Relaxed crystal structures

ScBr3 (R-3), relaxed in r2SCAN+D4:
{"group": "R-3", "cell": {"a": 6.688, "c": 18.975}, "sites": [["Sc", "6c", 0, 0, 0.1665], ["Br", "18f", 0.0006, 0.3531, 0.4198]]}

YBr3 (R-3), relaxed in r2SCAN+D4:
{"group": "R-3", "cell": {"a": 7.114, "c": 19.316}, "sites": [["Y", "6c", 0, 0, 0.1664], ["Br", "18f", 0.0007, 0.3543, 0.4176]]}

LuBr3 (R-3), relaxed in r2SCAN+D4:
{"group": "R-3", "cell": {"a": 6.942, "c": 19.271}, "sites": [["Lu", "6c", 0, 0, 0.1664], ["Br", "18f", 0.0006, 0.3532, 0.4185]]}

LaBr3 (R-3), relaxed in r2SCAN+D4:
{"group": "R-3", "cell": {"a": 7.663, "c": 19.333}, "sites": [["La", "6c", 0, 0, 0.1666], ["Br", "18f", 0.0004, 0.3602, 0.4156]]}

AcBr3 (R-3), relaxed in r2SCAN+D4:
{"group": "R-3", "cell": {"a": 7.949, "c": 19}, "sites": [["Ac", "6c", 0, 0, 0.1683], ["Br", "18f", -0.0024, 0.355, 0.4137]]}

LuI3 (R-3), relaxed in r2SCAN+D4:
{"group": "R-3", "cell": {"a": 7.418, "c": 21.034}, "sites": [["Lu", "6c", 0, 0, 0.1664], ["I", "18f", 0.0007, 0.3469, 0.4181]]}
